Relaxed structures from a DFT study of the gas-phase oxidative addition Ru(C6H6) + CH3CH2I → Ru(C2H5)(C6H6)I

They can include metastable forms and fragments. Learned potentials proposed many of the starting structures.

A free molecule (6 C, 6 H and 1 Ru atoms, triplet), relaxed in ωB97X-D3(BJ):
13
pbc="F F F"
Ru -0.377 0.575 1.422
C -1.263 0.308 -0.603
H -2.253 0.58 -0.978
C -1.046 -0.979 -0.026
H -1.87 -1.693 0.041
C 0.248 -1.335 0.46
H 0.414 -2.321 0.898
C 1.325 -0.403 0.369
H 2.316 -0.677 0.738
C 1.108 0.884 -0.208
H 1.934 1.596 -0.281
C -0.186 1.24 -0.694
H -0.351 2.224 -1.139

A free molecule (6 C, 6 H and 1 Ru atoms, singlet), relaxed in ωB97X-D3(BJ):
13
pbc="F F F"
Ru 0.626 -1.27 -0.694
C -0.34 0.664 -1.224
H -0.56 1.092 -2.205
C 0.911 0.934 -0.592
H 1.649 1.568 -1.089
C 1.199 0.377 0.691
H 2.155 0.586 1.175
C 0.236 -0.453 1.34
H 0.455 -0.88 2.321
C -1.015 -0.724 0.706
H -1.751 -1.36 1.203
C -1.303 -0.164 -0.575
H -2.261 -0.371 -1.058

A free molecule (8 C, 11 H, 1 I and 1 Ru atoms, singlet), relaxed in ωB97X-D3(BJ):
21
pbc="F F F"
Ru -0.373 0.011 0.167
C -1.192 0.678 -1.595
H -2.207 0.338 -1.821
H -0.52 0.607 -2.461
C -1.101 1.942 -0.817
H -0.354 2.669 -1.162
H -0.777 1.752 0.325
H -2.066 2.417 -0.593
C 1.685 0.354 0.712
H 2.181 1.324 0.795
C 1.095 -0.237 1.876
H 1.134 0.272 2.84
C 0.348 -1.412 1.718
H -0.237 -1.799 2.553
C 0.229 -2.045 0.435
H -0.428 -2.907 0.32
C 0.902 -1.507 -0.688
H 0.784 -1.972 -1.668
C 1.647 -0.3 -0.551
H 2.11 0.166 -1.423
I -2.86 -0.351 1.039

The reactants' complex (8 C, 11 H, 1 I and 1 Ru atoms, triplet), relaxed in ωB97X-D3(BJ):
21
pbc="F F F"
Ru 0.412 -0.13 -0.157
C 0.138 -0.902 -2.209
H -0.785 -1.142 -2.74
C 0.814 -1.907 -1.461
H 0.402 -2.917 -1.407
C 2.016 -1.59 -0.77
H 2.521 -2.358 -0.179
C 2.544 -0.271 -0.812
H 3.458 -0.029 -0.266
C 1.869 0.738 -1.558
H 2.269 1.753 -1.591
C 0.671 0.419 -2.262
H 0.148 1.195 -2.826
C -2.64 1.133 1.745
H -3.24 0.244 1.496
H -2.095 1.437 0.836
H -3.326 1.947 2.031
C -1.675 0.848 2.879
H -2.171 0.456 3.776
H -1.078 1.727 3.153
I -0.249 -0.649 2.324

A free molecule (6 C, 6 H and 1 Ru atoms, triplet), relaxed in ωB97X-V:
13
pbc="F F F"
Ru -0.369 0.563 1.395
C -1.265 0.31 -0.601
H -2.256 0.581 -0.976
C -1.048 -0.979 -0.024
H -1.873 -1.694 0.044
C 0.247 -1.335 0.462
H 0.414 -2.322 0.903
C 1.326 -0.403 0.37
H 2.318 -0.676 0.741
C 1.109 0.886 -0.206
H 1.935 1.6 -0.276
C -0.186 1.242 -0.693
H -0.352 2.227 -1.138
